Relaxed structures from a DFT study of these cases:
- solid In(dmap)2(Me); molecular crystal, 2 formula units per primitive cell, hypothetical packing copied from the Ga analogue
- gaseous In(dmap)2(Me); 2 formula units per primitive cell, hypothetical packing copied from the Ga analogue

They can include metastable forms, forms that only their symmetry keeps from distorting, and reference structures, such as a clean host or a free molecule. Many lattices were held, and may come from another functional.

The crystal (InC11H27N2O2), relaxed in rev-vdW-DF2 with the lattice free:
{"group": "P-1", "cell": {"a": 7.991, "b": 8.159, "c": 12.087, "alpha": 99.34, "beta": 94.18, "gamma": 102.88}, "sites": [["C", "2i", 0.0503, 0.7673, 0.9098], ["C", "2i", 0.1011, 0.3383, 0.1775], ["C", "2i", 0.1488, 0.7999, 0.2411], ["C", "2i", 0.1791, 0.869, 0.5608], ["C", "2i", 0.184, 0.6608, 0.9213], ["C", "2i", 0.2267, 0.6992, 0.5214], ["C", "2i", 0.2598, 0.2571, 0.6283], ["C", "2i", 0.3171, 0.1821, 0.1192], ["C", "2i", 0.3232, 0.9839, 0.6501], ["C", "2i", 0.335, 0.3252, 0.3132], ["C", "2i", 0.3904, 0.2242, 0.8083], ["H", "2i", 0.001, 0.208, 0.0071], ["H", "2i", 0.0482, 0.3866, 0.2549], ["H", "2i", 0.0717, 0.6861, 0.2667], ["H", "2i", 0.124, 0.6148, 0.4585], ["H", "2i", 0.1284, 0.5384, 0.9475], ["H", "2i", 0.1631, 0.1973, 0.5548], ["H", "2i", 0.1728, 0.9346, 0.4869], ["H", "2i", 0.1739, 0.4493, 0.1445], ["H", "2i", 0.1817, 0.7658, 0.1552], ["H", "2i", 0.2215, 0.3689, 0.6736], ["H", "2i", 0.2306, 0.1056, 0.0445], ["H", "2i", 0.2349, 0.6334, 0.8395], ["H", "2i", 0.2395, 0.6339, 0.5937], ["H", "2i", 0.2576, 0.3584, 0.3813], ["H", "2i", 0.2681, 0.848, 0.2996], ["H", "2i", 0.2933, 0.7334, 0.984], ["H", "2i", 0.3411, 0.3306, 0.8514], ["H", "2i", 0.3465, 0.9112, 0.7169], ["H", "2i", 0.3493, 0.7174, 0.4829], ["H", "2i", 0.3865, 0.3026, 0.5976], ["H", "2i", 0.3941, 0.1323, 0.8652], ["H", "2i", 0.3997, 0.2963, 0.0947], ["H", "2i", 0.4018, 0.1042, 0.1481], ["H", "2i", 0.4148, 0.2414, 0.3396], ["H", "2i", 0.4221, 0.4428, 0.2968], ["H", "2i", 0.4447, 0.0208, 0.6109], ["H", "2i", 0.4776, 0.7235, 0.2122], ["In", "2i", 0.0072, 0.998, 0.2494], ["N", "2i", 0.2184, 0.2344, 0.2113], ["N", "2i", 0.2728, 0.1376, 0.7058], ["O", "2i", 0.0173, 0.838, 0.6026], ["O", "2i", 0.1292, 0.9237, 0.8798]]}

A free molecule (11 C, 27 H, 1 In, 2 N and 2 O atoms), relaxed in rev-vdW-DF2:
43
pbc="F F F"
H 2.002 -3.531 0.291
H 1.572 -3.572 2.025
H 2.301 -2.097 1.309
H 1.705 3.115 2.006
H 3.048 3.081 0.827
H 2.537 1.576 1.66
H -0.447 -3.274 0.611
H 0.855 3.202 -0.327
H -2.895 -2.365 2.343
H -2.469 -2.516 0.607
H -3.6 -1.24 1.136
H -2.826 0.683 2.286
H -1.086 0.887 2.634
H -2.073 -0.297 3.585
H 1.217 2.526 -3.394
H -0.104 2.804 -2.213
H -0.35 1.667 -3.566
H 2.337 0.244 -3.404
H 0.697 -0.459 -3.585
H 1.719 -0.975 -2.215
H 0.415 -0.786 2.189
H -0.482 -2.21 2.83
H 2.658 1.965 -1.472
H 2.262 0.483 -0.532
H -2.698 -0.384 -2.519
H -2.738 1.356 -2.103
H -3.569 0.168 -1.062
O 0.3 -1.636 -0.419
O 0.049 1.56 0.655
C 1.608 -2.934 1.125
C 2.181 2.519 1.214
C 0.225 -2.394 0.76
C 1.163 2.223 0.113
C -2.695 -1.801 1.41
C -1.906 0.159 2.589
C 0.384 2.047 -2.841
C 1.448 -0.124 -2.853
C -0.323 -1.567 1.937
C 1.837 1.391 -0.992
C -2.686 0.339 -1.692
N -1.576 -0.866 1.587
N 0.87 0.935 -2.013
In -0.868 0.097 -0.529

A free molecule (11 C, 27 H, 1 In, 2 N and 2 O atoms), relaxed in rev-vdW-DF2:
43
pbc="F F F"
H 2.21 1.502 3.078
H 1.054 2.861 3.176
H 1.777 2.402 1.6
H 0.051 2.222 -3.417
H 1.771 1.78 -3.62
H 1.186 2.438 -2.058
H -0.122 0.676 3.285
H 0.359 -0.24 -3.31
H -2.024 -0.284 2.941
H -3.466 -0.436 1.9
H -3.201 1.066 2.844
H -3.381 2.319 0.634
H -3.62 0.727 -0.157
H -2.285 1.779 -0.702
H 2.167 -2.754 -2.665
H 0.432 -2.301 -2.695
H 1.014 -3.502 -1.51
H 2.678 -1.116 0.645
H 3.545 -2.033 -0.655
H 2.311 -2.841 0.365
H -0.491 2.216 0.656
H -1.33 2.538 2.217
H 2.66 -0.341 -2.431
H 2.138 0.475 -0.914
H -0.984 -3.501 0.699
H -1.909 -3.085 -0.775
H -2.528 -2.619 0.835
O 0.732 -0.069 1.547
O -0.524 0.433 -1.557
C 1.389 2.013 2.556
C 0.926 1.79 -2.911
C 0.255 1.022 2.292
C 0.589 0.385 -2.413
C -2.7 0.261 2.269
C -2.863 1.455 0.172
C 1.27 -2.573 -2.039
C 2.582 -1.893 -0.125
C -0.895 1.746 1.569
C 1.821 -0.216 -1.713
C -1.622 -2.741 0.227
N -1.952 0.81 1.131
N 1.514 -1.506 -1.06
In -0.535 -0.866 0.085
